Relaxed structures from a DFT study of the reaction O-H* + GaEt3 → O-GaEt2* + C2H6 (first ligand exchange) on hydroxylated α-Al2O3(0001), with 15.3 bridging OH per nm²

They can include metastable forms and reference structures, such as a clean host or a free molecule. Learned potentials proposed many of the starting structures, and made any amorphous part.

A slab (Al49H21O84), relaxed in r2SCAN+rVV10 with the first 35 atoms held:
154
Lattice="12.5758 0 0 -6.2879 10.891 0 0 0 27.5" pbc="T T F"
Al 0.001 0 6
Al 8.085 1.556 6
Al 3.594 3.112 6
Al -0.897 4.668 6
Al 7.187 6.224 6
Al 2.696 7.78 6
Al -1.796 9.335 6
O 11.002 0.59 6.137
O 1.299 1.069 6.137
O 3.871 1.453 6.137
O 6.511 2.146 6.137
O 9.383 2.625 6.137
O -0.621 3.009 6.137
O 2.019 3.702 6.137
O 4.892 4.181 6.137
O 7.464 4.565 6.137
O -2.472 5.258 6.137
O 0.401 5.737 6.137
O 2.972 6.121 6.137
O 5.612 6.814 6.137
O -4.091 7.293 6.137
O -1.519 7.677 6.137
O 1.121 8.369 6.137
O 3.994 8.848 6.137
O 6.565 9.233 6.137
O -3.37 9.925 6.137
O -0.498 10.404 6.137
O 2.074 10.789 6.137
Al 5.391 1.038 7.002
Al 0.899 2.594 7.002
Al 8.984 4.149 7.002
Al 4.492 5.705 7.002
Al 0.001 7.261 7.002
Al -4.491 8.817 7.002
Al 3.594 10.373 7.002
Al 2.696 0.519 7.28
Al 10.78 2.075 7.281
Al 6.289 3.631 7.28
Al 1.798 5.187 7.28
Al -2.694 6.743 7.281
Al 5.39 8.298 7.28
Al 0.899 9.854 7.28
O 4.276 0.065 8.28
O 6.789 0.559 8.278
O 9.598 0.933 8.278
O -0.216 1.621 8.28
O 2.297 2.115 8.278
O 5.106 2.489 8.278
O 7.868 3.177 8.28
O 10.382 3.671 8.278
O 0.615 4.045 8.278
O 3.377 4.733 8.28
O 5.89 5.227 8.278
O 8.7 5.6 8.279
O -1.114 6.289 8.28
O 1.399 6.783 8.278
O 4.208 7.156 8.279
O 6.97 7.845 8.28
O -3.092 8.339 8.278
O -0.283 8.712 8.279
O 2.479 9.4 8.28
O 4.992 9.894 8.278
O -4.775 10.268 8.278
Al 8.086 1.555 9.15
Al 3.595 3.111 9.15
Al -0.896 4.667 9.151
Al 7.188 6.222 9.151
Al 2.696 7.778 9.151
Al -1.795 9.334 9.151
Al -6.287 10.89 9.15
Al 5.387 1.038 9.611
Al 0.896 2.594 9.611
Al 8.981 4.151 9.611
Al 4.489 5.706 9.61
Al -0.002 7.262 9.611
Al -4.493 8.818 9.611
Al 3.59 10.374 9.611
O 8.36 0.121 10.463
O 11.186 0.478 10.467
O 1.112 0.965 10.466
O 3.869 1.677 10.463
O 6.694 2.034 10.467
O 9.197 2.521 10.466
O -0.622 3.233 10.463
O 2.203 3.59 10.468
O 4.705 4.077 10.465
O 7.462 4.789 10.463
O -2.288 5.146 10.468
O 0.214 5.632 10.465
O 2.971 6.345 10.463
O 5.796 6.702 10.467
O 8.298 7.188 10.466
O -1.521 7.9 10.463
O 1.305 8.257 10.467
O 3.807 8.744 10.466
O 6.564 9.456 10.463
O -3.187 9.813 10.468
O -0.684 10.3 10.466
Al 2.696 0.518 11.386
Al 10.781 2.073 11.386
Al 6.289 3.63 11.385
Al 1.798 5.185 11.386
Al -2.693 6.741 11.386
Al 5.391 8.297 11.386
Al 0.9 9.853 11.387
Al 12.554 0.021 11.722
Al 8.063 1.577 11.722
Al 3.571 3.132 11.722
Al -0.92 4.688 11.722
Al 7.165 6.244 11.722
Al 2.673 7.8 11.721
Al -1.819 9.356 11.722
O 6.938 0.443 12.609
H 4.823 0.6 12.648
O 9.604 1.099 12.567
O -0.423 1.542 12.628
O 2.447 1.999 12.61
H 0.33 2.157 12.649
O 5.113 2.655 12.567
O 7.662 3.097 12.628
O -2.044 3.555 12.609
H 8.415 3.712 12.648
O 0.621 4.211 12.567
O 3.17 4.654 12.628
O 6.04 5.111 12.609
H 3.923 5.269 12.649
O 8.706 5.767 12.567
O -1.321 6.209 12.628
O 1.549 6.667 12.609
H -0.568 6.824 12.649
O 4.214 7.323 12.567
O 6.764 7.765 12.628
O -2.943 8.222 12.61
H 7.517 8.38 12.649
O -0.277 8.878 12.567
O 2.272 9.321 12.628
O 5.142 9.778 12.61
H 3.024 9.936 12.649
O -4.768 10.435 12.568
O -2.219 10.877 12.628
H 7.333 0.159 13.437
H 2.847 1.712 13.434
H -1.646 3.268 13.435
H 6.438 4.824 13.435
H 1.946 6.381 13.435
H -2.547 7.936 13.436
H 5.541 9.491 13.434
H 9.772 1.357 13.472
H 5.282 2.913 13.472
H 0.789 4.472 13.472
H 8.875 6.024 13.472
H 4.382 7.583 13.472
H -0.11 9.137 13.473
H -4.602 10.697 13.472

A molecule (C6GaH15), relaxed in r2SCAN+rVV10:
22
C6GaH15
Ga 0.014 0.013 0.027
C -2.372 -0.834 1.566
C -0.973 -1.278 1.142
H -2.87 -1.575 2.198
H -2.344 0.104 2.125
H -3.018 -0.664 0.701
H -1.015 -2.231 0.602
H -0.353 -1.487 2.022
C 0.048 2.658 -1.307
C -0.737 1.804 -0.311
H 0.086 2.19 -2.293
H -0.391 3.652 -1.437
H 1.082 2.801 -0.985
H -0.803 2.31 0.66
H -1.777 1.686 -0.634
C 2.274 -1.867 -0.347
C 1.764 -0.479 -0.735
H 2.387 -1.965 0.735
H 1.582 -2.651 -0.663
H 3.245 -2.094 -0.796
H 1.686 -0.388 -1.825
H 2.485 0.294 -0.444

A slab (Al49C6GaH36O84), relaxed in r2SCAN+rVV10 with the first 35 atoms held:
176
Lattice="12.5758 0 0 -6.2879 10.891 0 0 0 27.5" pbc="T T F"
Al 0.001 0 6
Al 8.085 1.556 6
Al 3.594 3.112 6
Al -0.897 4.668 6
Al 7.187 6.224 6
Al 2.696 7.78 6
Al -1.796 9.335 6
O 11.002 0.59 6.137
O 1.299 1.069 6.137
O 3.871 1.453 6.137
O 6.511 2.146 6.137
O 9.383 2.625 6.137
O -0.621 3.009 6.137
O 2.019 3.702 6.137
O 4.892 4.181 6.137
O 7.464 4.565 6.137
O -2.472 5.258 6.137
O 0.401 5.737 6.137
O 2.972 6.121 6.137
O 5.612 6.814 6.137
O -4.091 7.293 6.137
O -1.519 7.677 6.137
O 1.121 8.369 6.137
O 3.994 8.848 6.137
O 6.565 9.233 6.137
O -3.37 9.925 6.137
O -0.498 10.404 6.137
O 2.074 10.789 6.137
Al 5.391 1.038 7.002
Al 0.899 2.594 7.002
Al 8.984 4.149 7.002
Al 4.492 5.705 7.002
Al 0.001 7.261 7.002
Al -4.491 8.817 7.002
Al 3.594 10.373 7.002
Al 2.695 0.519 7.282
Al 10.78 2.075 7.281
Al 6.29 3.631 7.281
Al 1.797 5.187 7.28
Al -2.695 6.743 7.28
Al 5.391 8.299 7.282
Al 0.899 9.855 7.28
O 4.276 0.066 8.28
O 6.789 0.558 8.276
O 9.598 0.932 8.279
O -0.214 1.621 8.28
O 2.297 2.119 8.282
O 5.108 2.491 8.281
O 7.87 3.177 8.279
O 10.381 3.671 8.274
O 0.619 4.045 8.282
O 3.377 4.732 8.282
O 5.889 5.224 8.28
O 8.698 5.6 8.277
O -1.116 6.289 8.277
O 1.4 6.782 8.278
O 4.205 7.153 8.282
O 6.969 7.844 8.28
O -3.093 8.339 8.277
O -0.284 8.712 8.278
O 2.479 9.4 8.278
O 4.993 9.893 8.278
O -4.775 10.269 8.279
Al 3.597 3.111 9.148
Al -0.901 4.666 9.147
Al 2.693 7.781 9.15
Al 0.001 0 9.153
Al 8.087 1.553 9.151
Al 7.188 6.222 9.152
Al -1.797 9.335 9.151
Al 5.391 1.036 9.611
Al 0.897 2.597 9.616
Al 8.98 4.147 9.611
Al 4.491 5.706 9.611
Al -0.006 7.266 9.607
Al -4.494 8.816 9.612
Al 3.593 10.371 9.612
O 8.363 0.117 10.464
O 11.187 0.475 10.468
O 1.115 0.968 10.47
O 3.864 1.675 10.455
O 6.702 2.032 10.458
O 9.2 2.519 10.466
O -0.628 3.231 10.454
O 2.218 3.601 10.488
O 4.698 4.083 10.483
O 7.461 4.786 10.462
O -2.291 5.144 10.464
O 0.205 5.633 10.452
O 2.969 6.324 10.477
O 5.798 6.699 10.464
O 8.298 7.186 10.464
O -1.523 7.901 10.461
O 1.308 8.254 10.462
O 3.807 8.736 10.46
O 6.564 9.457 10.464
O -3.187 9.812 10.467
O -0.683 10.298 10.466
Al 2.695 0.513 11.39
Al 10.783 2.072 11.39
Al 6.3 3.624 11.388
Al 1.768 5.194 11.372
Al -2.696 6.74 11.387
Al 5.393 8.294 11.388
Al 0.903 9.85 11.39
Al 12.552 0.015 11.727
Al 8.068 1.573 11.723
Al 3.592 3.109 11.715
Al -0.925 4.686 11.717
Al 7.165 6.239 11.724
Al 2.678 7.796 11.721
Al -1.817 9.353 11.723
O 5.136 2.635 12.526
O 0.637 4.216 12.516
O 4.219 7.313 12.546
O 6.942 0.441 12.608
H 4.825 0.599 12.639
O 9.609 1.1 12.57
O -0.419 1.541 12.624
O 2.458 2.01 12.62
H 0.338 2.151 12.631
O 7.667 3.096 12.624
O -2.036 3.556 12.613
O 6.032 5.108 12.605
O 8.706 5.764 12.565
O -1.321 6.211 12.615
O 1.544 6.658 12.581
H -0.572 6.831 12.632
O 6.765 7.762 12.622
O -2.947 8.224 12.605
O -0.276 8.877 12.568
O 2.272 9.311 12.629
O 5.136 9.774 12.606
O -4.766 10.44 12.568
O -2.218 10.878 12.623
H 8.418 3.712 12.654
H 3.975 5.266 12.664
H 7.519 8.374 12.652
H 3.027 9.923 12.661
O 3.229 4.632 12.754
H 7.321 0.167 13.446
H -2.571 7.945 13.443
H 5.497 9.488 13.448
H 9.777 1.355 13.477
H 2.838 1.719 13.454
H 5.317 2.786 13.454
H -1.657 3.289 13.454
H 0.819 4.303 13.454
H 6.383 4.819 13.451
H 8.875 5.999 13.477
H 1.795 6.464 13.487
H 4.369 7.519 13.468
H -0.111 9.13 13.476
H -4.6 10.677 13.481
H 5.516 6.641 14.726
H -0.189 5.406 14.791
H 0.863 3.028 14.854
Ga 3.085 4.488 14.882
H 2.969 7.138 14.99
H 4.365 2.182 15.082
H 5.496 3.529 15.179
C 1.256 3.864 15.446
C 4.494 3.195 15.483
C 3.488 6.34 15.537
C 0.176 4.924 15.703
C 4.978 6.671 15.678
H 5.15 7.66 16.117
H -0.702 4.505 16.207
H 0.561 5.721 16.344
H 5.477 5.948 16.329
H 1.516 3.405 16.408
H 3.027 6.364 16.533
C 4.458 3.121 17.015
H 5.262 2.5 17.422
H 3.515 2.699 17.369
H 4.553 4.111 17.47

A slab (Al49C6GaH36O84), relaxed in r2SCAN+rVV10 with the first 35 atoms held:
176
Lattice="12.5758 0 0 -6.2879 10.891 0 0 0 27.5" pbc="T T F"
Al 0.001 0 6
Al 8.085 1.556 6
Al 3.594 3.112 6
Al -0.897 4.668 6
Al 7.187 6.224 6
Al 2.696 7.78 6
Al -1.796 9.335 6
O 11.002 0.59 6.137
O 1.299 1.069 6.137
O 3.871 1.453 6.137
O 6.511 2.146 6.137
O 9.383 2.625 6.137
O -0.621 3.009 6.137
O 2.019 3.702 6.137
O 4.892 4.181 6.137
O 7.464 4.565 6.137
O -2.472 5.258 6.137
O 0.401 5.737 6.137
O 2.972 6.121 6.137
O 5.612 6.814 6.137
O -4.091 7.293 6.137
O -1.519 7.677 6.137
O 1.121 8.369 6.137
O 3.994 8.848 6.137
O 6.565 9.233 6.137
O -3.37 9.925 6.137
O -0.498 10.404 6.137
O 2.074 10.789 6.137
Al 5.391 1.038 7.002
Al 0.899 2.594 7.002
Al 8.984 4.149 7.002
Al 4.492 5.705 7.002
Al 0.001 7.261 7.002
Al -4.491 8.817 7.002
Al 3.594 10.373 7.002
Al 2.695 0.518 7.282
Al 10.78 2.074 7.281
Al 6.29 3.63 7.28
Al 1.797 5.187 7.28
Al -2.695 6.743 7.28
Al 5.391 8.299 7.281
Al 0.899 9.855 7.28
O 4.276 0.066 8.279
O 6.789 0.559 8.277
O 9.599 0.932 8.278
O -0.216 1.622 8.28
O 2.297 2.12 8.284
O 5.108 2.492 8.279
O 7.869 3.176 8.28
O 10.382 3.67 8.278
O 0.617 4.044 8.283
O 3.377 4.732 8.282
O 5.888 5.224 8.28
O 8.699 5.599 8.277
O -1.115 6.289 8.277
O 1.4 6.78 8.278
O 4.205 7.154 8.28
O 6.97 7.844 8.278
O -3.093 8.338 8.276
O -0.284 8.712 8.277
O 2.48 9.401 8.278
O 4.993 9.894 8.278
O -4.775 10.268 8.277
Al 3.599 3.112 9.148
Al -0.9 4.667 9.148
Al 2.694 7.78 9.148
Al 0.002 0 9.153
Al 8.088 1.553 9.152
Al 7.188 6.222 9.15
Al -1.797 9.334 9.15
Al 5.391 1.036 9.61
Al 0.898 2.596 9.616
Al 8.978 4.148 9.612
Al 4.492 5.706 9.611
Al -0.006 7.266 9.607
Al -4.495 8.816 9.611
Al 3.592 10.371 9.612
O 8.361 0.12 10.461
O 11.186 0.476 10.469
O 1.111 0.962 10.46
O 3.867 1.678 10.454
O 6.695 2.033 10.466
O 9.199 2.518 10.466
O -0.619 3.233 10.469
O 2.206 3.61 10.493
O 4.693 4.079 10.484
O 7.459 4.786 10.459
O -2.291 5.143 10.466
O 0.203 5.631 10.454
O 2.973 6.326 10.475
O 5.798 6.704 10.46
O 8.299 7.185 10.464
O -1.522 7.899 10.462
O 1.309 8.257 10.455
O 3.809 8.736 10.463
O 6.564 9.455 10.465
O -3.187 9.811 10.463
O -0.683 10.296 10.462
Al 2.695 0.511 11.384
Al 10.781 2.069 11.392
Al 6.296 3.626 11.396
Al 1.764 5.2 11.376
Al -2.696 6.74 11.389
Al 5.395 8.293 11.392
Al 0.901 9.85 11.385
Al 12.555 0.016 11.727
Al 8.065 1.574 11.724
Al 3.582 3.111 11.715
Al -0.929 4.684 11.72
Al 7.166 6.24 11.719
Al 2.681 7.797 11.716
Al -1.817 9.353 11.721
O 6.937 0.44 12.604
H 4.816 0.603 12.644
O 9.605 1.096 12.569
O -0.421 1.54 12.627
O 2.429 2.004 12.56
H 0.337 2.149 12.646
O 5.114 2.645 12.567
O 7.658 3.092 12.627
O -2.042 3.552 12.614
O 0.622 4.238 12.589
O 6.021 5.113 12.57
H 3.984 5.26 12.646
O 8.704 5.762 12.564
O -1.321 6.209 12.623
O 1.542 6.664 12.558
H -0.575 6.833 12.632
O 4.215 7.313 12.568
O 6.763 7.757 12.628
O -2.946 8.222 12.604
O -0.276 8.875 12.566
O 2.274 9.318 12.615
O 5.138 9.774 12.607
H 3.025 9.935 12.647
O -4.767 10.436 12.569
O -2.221 10.876 12.614
H 8.402 3.716 12.665
O 3.226 4.641 12.75
H 7.517 8.371 12.656
H 7.311 0.168 13.445
H 2.711 1.768 13.446
H -1.652 3.27 13.445
H -2.571 7.946 13.444
H 5.509 9.495 13.448
H 9.77 1.347 13.478
H 5.294 2.862 13.483
H 0.697 4.564 13.488
H 6.292 4.888 13.462
H 8.863 5.996 13.477
H 1.773 6.45 13.468
H 4.361 7.552 13.484
H -0.112 9.129 13.474
H -4.584 10.67 13.479
H 2.464 8.025 14.674
H 3.812 1.362 14.84
H 1.457 2.533 14.851
Ga 3.086 4.577 14.879
H 5.377 5.795 15.069
H 0.876 6.114 15.144
H 5.636 4.057 15.174
C 2.292 2.845 15.487
C 4.966 4.87 15.488
C 1.901 6.08 15.537
C 2.482 7.495 15.63
C 3.266 1.686 15.734
H 3.521 7.475 15.973
H 2.768 0.795 16.131
H 1.929 8.122 16.338
H 1.83 3.113 16.445
H 4.033 1.97 16.459
H 1.765 5.693 16.557
C 4.981 4.945 17.02
H 5.986 5.101 17.424
H 4.358 5.765 17.386
H 4.593 4.028 17.472

A slab (Al49C6GaH36O84), relaxed in r2SCAN+rVV10 with the first 35 atoms held:
176
Lattice="12.5758 0 0 -6.2879 10.891 0 0 0 27.5" pbc="T T F"
Al 0.001 0 6
Al 8.085 1.556 6
Al 3.594 3.112 6
Al -0.897 4.668 6
Al 7.187 6.224 6
Al 2.696 7.78 6
Al -1.796 9.335 6
O 11.002 0.59 6.137
O 1.299 1.069 6.137
O 3.871 1.453 6.137
O 6.511 2.146 6.137
O 9.383 2.625 6.137
O -0.621 3.009 6.137
O 2.019 3.702 6.137
O 4.892 4.181 6.137
O 7.464 4.565 6.137
O -2.472 5.258 6.137
O 0.401 5.737 6.137
O 2.972 6.121 6.137
O 5.612 6.814 6.137
O -4.091 7.293 6.137
O -1.519 7.677 6.137
O 1.121 8.369 6.137
O 3.994 8.848 6.137
O 6.565 9.233 6.137
O -3.37 9.925 6.137
O -0.498 10.404 6.137
O 2.074 10.789 6.137
Al 5.391 1.038 7.002
Al 0.899 2.594 7.002
Al 8.984 4.149 7.002
Al 4.492 5.705 7.002
Al 0.001 7.261 7.002
Al -4.491 8.817 7.002
Al 3.594 10.373 7.002
Al 2.696 0.52 7.28
Al 10.78 2.075 7.28
Al 6.288 3.631 7.281
Al 1.797 5.186 7.282
Al -2.695 6.741 7.28
Al 5.391 8.299 7.281
Al 0.9 9.855 7.28
O 4.279 0.064 8.28
O 6.789 0.558 8.279
O 9.599 0.933 8.277
O -0.214 1.624 8.28
O 2.299 2.117 8.276
O 5.107 2.488 8.278
O 7.868 3.175 8.281
O 10.381 3.669 8.277
O 0.614 4.05 8.282
O 3.375 4.735 8.285
O 5.888 5.225 8.274
O 8.698 5.599 8.277
O -1.113 6.288 8.283
O 1.398 6.784 8.282
O 4.203 7.154 8.281
O 6.97 7.846 8.276
O -3.09 8.336 8.276
O -0.282 8.711 8.283
O 2.476 9.401 8.281
O 4.994 9.898 8.276
O -4.772 10.269 8.275
Al 7.183 6.221 9.148
Al -1.797 9.333 9.147
Al 0.007 0.003 9.152
Al 8.087 1.555 9.152
Al 3.596 3.109 9.153
Al -0.902 4.664 9.152
Al 2.695 7.781 9.151
Al 5.389 1.036 9.613
Al 0.897 2.596 9.614
Al 8.975 4.147 9.612
Al 4.485 5.705 9.615
Al -0.003 7.263 9.608
Al -4.492 8.819 9.606
Al 3.601 10.379 9.608
O 3.819 8.744 10.448
O 8.366 0.124 10.456
O 11.191 0.485 10.466
O 1.118 0.966 10.463
O 3.873 1.675 10.463
O 6.694 2.029 10.472
O 9.197 2.52 10.469
O -0.62 3.242 10.465
O 2.201 3.59 10.468
O 4.705 4.074 10.464
O 7.455 4.784 10.461
O -2.29 5.144 10.462
O 0.216 5.655 10.49
O 2.956 6.347 10.484
O 5.799 6.703 10.452
O 8.291 7.184 10.454
O -1.524 7.89 10.471
O 1.307 8.249 10.487
O 6.572 9.463 10.454
O -3.179 9.814 10.457
O -0.674 10.288 10.471
Al 2.705 0.516 11.389
Al 10.783 2.078 11.394
Al 6.286 3.626 11.395
Al 1.795 5.178 11.401
Al -2.729 6.727 11.379
Al 5.416 8.31 11.38
Al 0.922 9.857 11.371
Al -0.012 0.03 11.726
Al 8.062 1.575 11.727
Al 3.57 3.14 11.724
Al -0.921 4.694 11.725
Al 7.144 6.24 11.72
Al 2.742 7.808 11.721
Al -1.815 9.342 11.709
O 4.267 7.324 12.518
O 6.935 0.42 12.603
O 9.603 1.099 12.57
O -0.419 1.55 12.625
O 2.453 1.995 12.599
O 5.104 2.659 12.575
O 7.653 3.091 12.63
O -2.043 3.559 12.608
O 0.621 4.272 12.574
O 3.157 4.673 12.605
O 6.021 5.11 12.605
O 8.676 5.756 12.557
O -1.401 6.186 12.643
O 6.777 7.772 12.613
O -2.964 8.229 12.58
H 7.538 8.376 12.633
O -0.261 8.813 12.582
O 2.297 9.333 12.595
O 5.146 9.789 12.59
H 3.037 9.963 12.633
O -4.759 10.44 12.563
O -2.201 10.856 12.625
H 4.832 0.589 12.656
H 0.333 2.165 12.668
H 8.403 3.71 12.657
H 3.906 5.29 12.65
H -0.795 6.929 12.716
H 0.832 7.329 12.736
O 1.616 6.749 12.781
H 7.309 0.156 13.447
H 2.819 1.724 13.444
H -1.662 3.292 13.449
H 5.478 9.5 13.444
H 9.773 1.335 13.482
H 5.258 2.915 13.484
H 0.775 4.569 13.477
H 6.389 4.852 13.453
H 8.874 5.975 13.467
H 4.429 7.458 13.452
H -2.703 8.018 13.478
H -0.161 9.143 13.48
H -4.598 10.671 13.477
H 1.978 3.287 14.643
H 4.375 6.122 14.8
H -1.19 7.56 14.815
H 3.996 8.794 14.85
H 1.026 9.061 14.877
Ga 1.812 6.597 14.967
H -0.081 4.737 15.154
C 3.737 6.699 15.477
C 0.776 8.216 15.53
C 1.748 3.646 15.646
C 0.906 4.922 15.597
C -0.733 8.017 15.698
C 4.256 8.129 15.682
H 5.342 8.176 15.826
H -1.273 8.945 15.917
H 2.705 3.832 16.143
H 1.251 2.835 16.19
H 3.797 6.161 16.431
H -0.938 7.327 16.52
H 1.203 8.498 16.501
H 0.669 5.235 16.624
H 3.795 8.582 16.563

A slab (Al49C6GaH36O84), relaxed in r2SCAN+rVV10 with the first 35 atoms held:
176
Lattice="12.5758 0 0 -6.2879 10.891 0 0 0 27.5" pbc="T T F"
Al 0.001 0 6
Al 8.085 1.556 6
Al 3.594 3.112 6
Al -0.897 4.668 6
Al 7.187 6.224 6
Al 2.696 7.78 6
Al -1.796 9.335 6
O 11.002 0.59 6.137
O 1.299 1.069 6.137
O 3.871 1.453 6.137
O 6.511 2.146 6.137
O 9.383 2.625 6.137
O -0.621 3.009 6.137
O 2.019 3.702 6.137
O 4.892 4.181 6.137
O 7.464 4.565 6.137
O -2.472 5.258 6.137
O 0.401 5.737 6.137
O 2.972 6.121 6.137
O 5.612 6.814 6.137
O -4.091 7.293 6.137
O -1.519 7.677 6.137
O 1.121 8.369 6.137
O 3.994 8.848 6.137
O 6.565 9.233 6.137
O -3.37 9.925 6.137
O -0.498 10.404 6.137
O 2.074 10.788 6.137
Al 5.39 1.038 7.002
Al 0.899 2.594 7.002
Al 8.984 4.149 7.002
Al 4.492 5.705 7.002
Al 0.001 7.261 7.002
Al -4.49 8.817 7.002
Al 3.594 10.373 7.002
Al 2.695 0.519 7.28
Al 10.78 2.075 7.282
Al 6.289 3.631 7.28
Al 1.797 5.186 7.282
Al -2.694 6.742 7.281
Al 5.392 8.299 7.281
Al 0.899 9.854 7.28
O 4.274 0.066 8.277
O 6.79 0.558 8.278
O 9.595 0.93 8.282
O -0.217 1.621 8.28
O 2.297 2.116 8.277
O 5.106 2.489 8.278
O 7.868 3.177 8.278
O 10.382 3.67 8.278
O 0.615 4.046 8.279
O 3.377 4.734 8.28
O 5.891 5.226 8.276
O 8.7 5.6 8.278
O -1.113 6.289 8.28
O 1.399 6.786 8.283
O 4.209 7.159 8.281
O 6.972 7.844 8.279
O -3.093 8.338 8.275
O -0.279 8.712 8.283
O 2.479 9.4 8.282
O 4.991 9.892 8.28
O -4.776 10.268 8.277
Al 8.083 1.557 9.15
Al 2.699 7.778 9.148
Al -1.798 9.333 9.147
Al 3.593 3.111 9.151
Al -0.897 4.668 9.153
Al 7.189 6.221 9.151
Al -6.286 10.889 9.152
Al 5.383 1.042 9.607
Al 0.896 2.593 9.612
Al 8.982 4.148 9.612
Al 4.493 5.703 9.611
Al 0 7.265 9.616
Al -4.494 8.815 9.611
Al 3.592 10.374 9.611
O 8.358 0.101 10.477
O 11.188 0.476 10.464
O 1.113 0.962 10.464
O 3.867 1.678 10.461
O 6.697 2.031 10.462
O 9.196 2.513 10.46
O -0.622 3.233 10.464
O 2.203 3.59 10.467
O 4.707 4.075 10.465
O 7.464 4.785 10.464
O -2.287 5.143 10.468
O 0.216 5.636 10.47
O 2.966 6.342 10.455
O 5.804 6.7 10.458
O 8.302 7.186 10.466
O -1.525 7.899 10.455
O 1.32 8.268 10.489
O 3.799 8.75 10.483
O 6.563 9.454 10.462
O -3.189 9.811 10.465
O -0.693 10.301 10.452
Al 2.694 0.517 11.387
Al 10.783 2.07 11.388
Al 6.292 3.626 11.39
Al 1.797 5.181 11.39
Al -2.691 6.74 11.39
Al 5.402 8.292 11.387
Al 0.869 9.862 11.373
Al 12.555 0.016 11.724
Al 8.068 1.572 11.721
Al 3.572 3.13 11.723
Al -0.922 4.683 11.727
Al 7.17 6.24 11.723
Al 2.694 7.776 11.716
Al -1.823 9.354 11.718
O 9.61 1.09 12.546
O 4.239 7.303 12.525
O -0.261 8.884 12.518
O 6.934 0.435 12.582
H 4.818 0.608 12.632
O -0.421 1.538 12.622
O 2.444 2 12.605
O 5.113 2.654 12.568
O 7.662 3.088 12.628
O -2.049 3.55 12.606
O 0.623 4.217 12.57
O 3.172 4.655 12.623
O 6.043 5.108 12.607
H 3.927 5.267 12.639
O 8.71 5.767 12.568
O -1.318 6.209 12.624
O 1.561 6.678 12.621
H -0.561 6.819 12.634
O 6.769 7.763 12.624
O -2.934 8.223 12.613
O 5.134 9.775 12.603
O -4.767 10.432 12.565
O -2.219 10.879 12.615
H 0.333 2.15 12.653
H 8.416 3.7 12.66
H 7.521 8.378 12.654
H 3.078 9.934 12.664
O 2.332 9.3 12.755
H 2.822 1.72 13.442
H -1.688 3.264 13.448
H 6.421 4.836 13.446
H 5.485 9.486 13.45
H 7.185 0.24 13.488
H 9.758 1.296 13.469
H 5.276 2.908 13.476
H 0.787 4.458 13.481
H 8.876 6.017 13.476
H 1.943 6.386 13.453
H 4.417 7.453 13.454
H -2.555 7.955 13.454
H -0.082 8.98 13.456
H -4.601 10.67 13.477
H 10.922 0.416 14.724
H -1.062 10.112 14.793
H -0.042 7.719 14.863
Ga 2.195 9.157 14.884
H 8.377 0.915 14.992
H 3.461 6.843 15.073
H 4.601 8.181 15.174
C 8.895 0.116 15.538
C 3.596 7.854 15.479
C 0.361 8.552 15.452
C 10.387 0.442 15.678
C -0.705 9.626 15.707
H 10.562 1.429 16.122
H -1.59 9.22 16.21
H -0.311 10.419 16.348
H 4.597 10.605 16.325
H 0.616 8.092 16.416
H 8.435 0.141 16.535
C 3.564 7.773 17.011
H 4.361 7.14 17.412
H 2.617 7.36 17.366
H 3.672 8.759 17.471
